Relaxed surfaces of Sc2PtSi3 (P21/m)

Miller indices refer to the conventional cell with roughly a = 6.7 Å, b = 4.0 Å, c = 7.4 Å, beta = 90.5°. A slab's termination, or an adsorbate's site, needn't be the most stable one. Unless it was free, the lattice is the bulk crystal's, which may come from another functional.

A (001) slab (4 Pt, 8 Sc and 12 Si atoms), relaxed in RPBE:
24
Lattice="4.0473 0 0 0 6.4616 0 0 0 28.8625" pbc="T T F"
Si 1.012 5.356 7.506
Si 1.012 1.387 7.628
Sc 3.035 3.345 7.994
Sc 3.035 0.108 9.128
Si 1.012 4.601 9.768
Pt 1.012 2.144 10.002
Pt 3.035 4.335 11.175
Si 3.035 1.842 11.371
Sc 1.012 6.347 12.01
Sc 1.012 3.068 13.067
Si 3.035 5.008 13.565
Si 3.035 1.123 13.738
Si 1.012 5.082 15.125
Si 1.012 1.197 15.297
Sc 3.035 3.137 15.796
Sc 3.035 6.32 16.852
Si 1.012 4.363 17.491
Pt 1.012 1.87 17.687
Pt 3.035 4.061 18.86
Si 3.035 1.605 19.094
Sc 1.012 6.098 19.735
Sc 1.012 2.86 20.869
Si 3.035 4.818 21.235
Si 3.035 0.849 21.357

A (001) slab with H added as an adsorbate (1 H, 8 Pt, 16 Sc and 24 Si atoms), relaxed in RPBE with the first 24 atoms held:
49
Lattice="4.0473 6.4616 0 -4.0473 6.4616 0 0 0 28.8625" pbc="T T F"
Si -3.035 5.356 6.256
Si 1.012 5.356 6.256
Si -3.035 7.848 6.378
Si 1.012 7.848 6.378
Sc -1.012 3.345 6.744
Sc -1.012 9.806 6.744
Sc -1.012 6.569 7.878
Sc 3.035 6.569 7.878
Si 1.012 4.601 8.518
Si 1.012 11.062 8.518
Pt 1.012 2.144 8.752
Pt 1.012 8.605 8.752
Pt -1.012 4.335 9.925
Pt -1.012 10.796 9.925
Si -1.012 1.842 10.121
Si -1.012 8.304 10.121
Sc -3.035 6.347 10.76
Sc 1.012 6.347 10.76
Sc 1.012 3.068 11.817
Sc 1.012 9.529 11.817
Si -1.012 5.008 12.315
Si 3.035 5.008 12.315
Si -1.012 7.585 12.488
Si 3.035 7.585 12.488
Si -3.035 5.084 13.876
Si 1.01 5.081 13.876
Si 1.011 7.653 14.045
Si -3.037 7.656 14.052
Sc -1.011 3.136 14.549
Sc -1.011 9.595 14.545
Sc -1.014 6.318 15.61
Sc 3.032 6.312 15.606
Si 1.016 4.356 16.234
Si 1.019 10.828 16.24
Pt 1.005 1.87 16.442
Pt 1.017 8.338 16.429
Pt -1.008 4.041 17.632
Pt -0.998 10.502 17.608
Si -1.017 8.04 17.837
Si 3.034 8.038 17.844
Sc 0.989 6.115 18.429
Sc -3.037 6.089 18.483
Sc 1.005 2.804 19.643
Sc 1.007 9.302 19.598
Si -0.926 4.792 19.998
Si 2.941 4.795 19.961
Si -0.996 7.334 20.119
Si 2.999 7.284 20.113
H -2.564 4.777 20.263

A (001) slab with H added as an adsorbate (1 H, 8 Pt, 16 Sc and 24 Si atoms), relaxed in RPBE with the first 24 atoms held:
49
Lattice="4.0473 6.4616 0 -4.0473 6.4616 0 0 0 28.8625" pbc="T T F"
Si -3.035 5.356 6.256
Si 1.012 5.356 6.256
Si -3.035 7.848 6.378
Si 1.012 7.848 6.378
Sc -1.012 3.345 6.744
Sc -1.012 9.806 6.744
Sc -1.012 6.569 7.878
Sc 3.035 6.569 7.878
Si 1.012 4.601 8.518
Si 1.012 11.062 8.518
Pt 1.012 2.144 8.752
Pt 1.012 8.605 8.752
Pt -1.012 4.335 9.925
Pt -1.012 10.796 9.925
Si -1.012 1.842 10.121
Si -1.012 8.304 10.121
Sc -3.035 6.347 10.76
Sc 1.012 6.347 10.76
Sc 1.012 3.068 11.817
Sc 1.012 9.529 11.817
Si -1.012 5.008 12.315
Si 3.035 5.008 12.315
Si -1.012 7.585 12.488
Si 3.035 7.585 12.488
Si -3.036 5.087 13.878
Si 1.014 5.088 13.877
Si -3.035 7.659 14.05
Si 1.013 7.657 14.051
Sc -1.011 3.137 14.545
Sc -1.01 9.6 14.557
Sc -1.012 6.315 15.609
Sc 3.039 6.322 15.614
Si 1.016 4.368 16.235
Si 1.009 10.83 16.238
Pt 1.013 1.882 16.433
Pt 1.014 8.343 16.432
Pt -1.011 4.019 17.603
Pt -1.013 10.512 17.626
Si 3.039 8.001 17.848
Si -1.011 8.054 17.84
Sc 0.971 6.114 18.444
Sc -2.991 6.11 18.454
Sc 0.992 2.855 19.589
Sc 1.044 9.314 19.576
Si 3.036 4.963 19.87
Si -1.005 4.812 19.979
Si -1.007 7.314 20.114
Si 3.035 7.367 20.152
H -1.087 10.428 21.043

A (001) slab with CH3 added as an adsorbate (1 C, 3 H, 8 Pt, 16 Sc and 24 Si atoms), relaxed in RPBE with the first 24 atoms held:
52
Lattice="4.0473 6.4616 0 -4.0473 6.4616 0 0 0 28.8625" pbc="T T F"
Si -3.035 5.356 6.256
Si 1.012 5.356 6.256
Si -3.035 7.848 6.378
Si 1.012 7.848 6.378
Sc -1.012 3.345 6.744
Sc -1.012 9.806 6.744
Sc -1.012 6.569 7.878
Sc 3.035 6.569 7.878
Si 1.012 4.601 8.518
Si 1.012 11.062 8.518
Pt 1.012 2.144 8.752
Pt 1.012 8.605 8.752
Pt -1.012 4.335 9.925
Pt -1.012 10.796 9.925
Si -1.012 1.842 10.121
Si -1.012 8.304 10.121
Sc -3.035 6.347 10.76
Sc 1.012 6.347 10.76
Sc 1.012 3.068 11.817
Sc 1.012 9.529 11.817
Si -1.012 5.008 12.315
Si 3.035 5.008 12.315
Si -1.012 7.585 12.488
Si 3.035 7.585 12.488
Si -3.039 5.08 13.881
Si 1.014 5.08 13.881
Si -3.04 7.652 14.038
Si 1.014 7.652 14.038
Sc -1.013 3.139 14.552
Sc -1.013 9.599 14.566
Sc -1.013 6.312 15.6
Sc 3.034 6.311 15.604
Si 1.036 4.369 16.256
Si 0.986 10.83 16.256
Pt 1.013 1.878 16.41
Pt 1.009 8.34 16.411
Pt -1.013 4.057 17.591
Pt -1.012 10.551 17.714
Si 3.035 8.023 17.8
Si -1.013 8.078 17.811
Sc -3.005 6.136 18.455
Sc 0.98 6.135 18.456
Sc 0.953 2.878 19.518
Sc 1.068 9.338 19.518
Si -1.013 4.857 19.973
Si 3.035 5.013 19.983
Si -1.013 7.357 20.088
Si 3.034 7.412 20.102
C -0.999 10.689 21.767
H 2.16 3.629 22.022
H -0.118 10.072 22.005
H 3.065 5.095 22.445
